Relaxed point defects in In3GaTe4 (I-42m)

Each is one defect in a periodic cell, named by the atoms that it adds and removes. Nearby atoms may have rearranged, and its site needn't be the most stable one. Unless it was free, the lattice is the bulk crystal's, which may come from another functional.

Te in place of one Ga atom (Ga5In18Te25, charge -1), relaxed in r2SCAN+rVV10:
48
Lattice="8.4364 -8.4364 0 8.4364 8.4364 0 4.2182 4.2182 10.4486" pbc="T T T"
In 12.509 0.08 0.241
In 4.163 0.177 0.327
In 8.509 -4.232 0.502
In 8.561 4.139 0.567
Te 15.206 -1.581 1.259
Te 11.229 -2.674 1.445
Te 11.232 5.764 1.423
Te 14.023 2.605 1.497
Te 5.646 2.703 1.511
Te 1.76 1.554 1.635
Te 6.836 -1.456 1.681
Te 9.992 1.384 1.841
In 12.626 4.234 3.326
In 12.644 -4.168 3.371
Ga 8.393 -0.112 3.361
In 8.463 -4.453 3.601
Te 16.191 -0.428 3.655
In 8.246 4.141 3.8
In 3.981 -0.061 3.994
In 12.586 0.071 4.243
Te 9.832 -1.652 4.967
Te 6.994 1.469 4.961
Te 11.042 -5.672 5.124
Te 9.92 6.691 5.143
Te 11.081 2.82 5.191
Te 14.204 5.611 5.207
Te 15.384 1.985 5.305
Te 5.75 5.549 5.349
In 8.523 0.008 6.814
In 16.945 0.109 6.798
Ga 4.172 4.1 6.867
Ga 12.661 4.214 6.852
In 12.756 8.433 7.181
In 12.672 -0.034 7.376
In 16.973 4.19 7.54
In 8.53 4.194 7.707
Te 11.259 5.831 8.438
Te 11.263 -2.688 8.472
Te 5.616 2.602 8.5
Te 14.045 2.712 8.532
Te 15.35 -1.396 8.568
Te 15.315 6.998 8.594
Te 10.015 1.393 8.743
Te 10.059 9.856 8.757
Ga 8.418 -0.046 10.292
Ga 8.417 8.409 10.292
In 4.372 4.321 10.379
In 12.611 4.273 10.365

Te in place of one Ga atom (Ga5In18Te25, charge -3), loosely relaxed in r2SCAN+rVV10:
48
Lattice="8.4364 -8.4364 0 8.4364 8.4364 0 4.2182 4.2182 10.4486" pbc="T T T"
In 8.44 0.041 0.031
In 12.627 0.031 0.076
In 4.13 0.113 0.288
In 8.543 -4.245 0.534
In 8.59 4.023 0.737
Te 15.102 -1.677 0.992
Te 11.266 -2.697 1.391
Te 14.016 2.56 1.533
Te 5.63 2.671 1.475
Te 11.286 5.755 1.518
Te 1.745 1.435 1.702
Te 6.809 -1.44 1.776
Te 10.075 1.33 1.929
In 12.683 -4.161 3.333
Te 15.674 -0.36 3.39
Ga 8.407 -0.098 3.435
In 12.697 4.209 3.429
In 8.494 -4.54 3.596
In 8.34 4.995 3.711
In 4.27 -0.047 4.117
In 12.67 0.175 4.068
Te 9.765 -1.727 5.025
Te 7.094 1.585 4.975
Te 11.099 -5.694 5.086
Te 11.054 2.85 5.269
Te 14.238 5.624 5.339
Te 10.251 6.645 5.3
Te 15.399 2.135 5.448
Te 5.677 5.573 5.38
In 8.48 8.415 6.466
In 8.45 -0.009 6.84
Ga 4.144 4.06 6.889
Ga 12.601 4.232 6.931
In 12.607 -0.042 7.251
In 12.636 8.394 7.286
In 16.789 4.199 7.443
In 8.591 4.2 7.599
Te 11.252 -2.712 8.479
Te 15.355 -1.41 8.451
Te 5.637 2.576 8.499
Te 13.982 2.693 8.601
Te 11.273 5.812 8.609
Te 9.955 9.75 8.554
Te 15.277 7.034 8.679
Te 10.007 1.352 8.765
Ga 8.416 8.349 10.196
In 4.376 4.294 10.368
Ga 16.86 8.373 10.358

Te in place of one Ga atom (Ga5In18Te25, charge -2, atomic moments summing to 0.6 μB), relaxed in r2SCAN+rVV10:
48
Lattice="8.4364 -8.4364 0 8.4364 8.4364 0 4.2182 4.2182 10.4486" pbc="T T T"
In 12.58 0.052 0.126
In 4.149 0.093 0.367
In 8.563 -4.26 0.483
In 8.556 4.06 0.739
Te 15.125 -1.626 1.07
Te 11.255 -2.694 1.407
Te 14.039 2.569 1.527
Te 5.64 2.671 1.495
Te 11.274 5.74 1.475
Te 6.848 -1.462 1.734
Te 1.733 1.486 1.677
Te 10.065 1.358 1.91
In 12.677 -4.164 3.342
Ga 8.412 -0.1 3.4
In 12.684 4.213 3.384
Te 15.848 -0.375 3.466
In 8.512 -4.476 3.572
In 8.335 4.677 3.821
In 4.191 -0.062 4.12
In 12.714 0.131 4.162
Te 7.058 1.563 4.939
Te 9.798 -1.688 5.001
Te 11.074 -5.687 5.081
Te 11.064 2.831 5.222
Te 14.226 5.619 5.285
Te 10.127 6.65 5.255
Te 15.416 2.095 5.372
Te 5.697 5.565 5.376
In 8.474 8.449 6.578
In 8.45 0.007 6.813
Ga 4.132 4.07 6.871
Ga 12.613 4.223 6.887
In 12.591 -0.021 7.313
In 12.631 8.403 7.281
In 16.829 4.215 7.439
In 8.535 4.227 7.696
Te 11.226 -2.705 8.455
Te 15.342 -1.396 8.496
Te 5.606 2.586 8.49
Te 11.274 5.813 8.545
Te 14.018 2.718 8.56
Te 15.281 7.019 8.644
Te 9.985 9.774 8.618
Te 9.996 1.365 8.737
Ga 8.422 8.354 10.237
Ga 8.441 -0.078 10.33
In 4.367 4.323 10.354
In 12.666 4.279 10.444
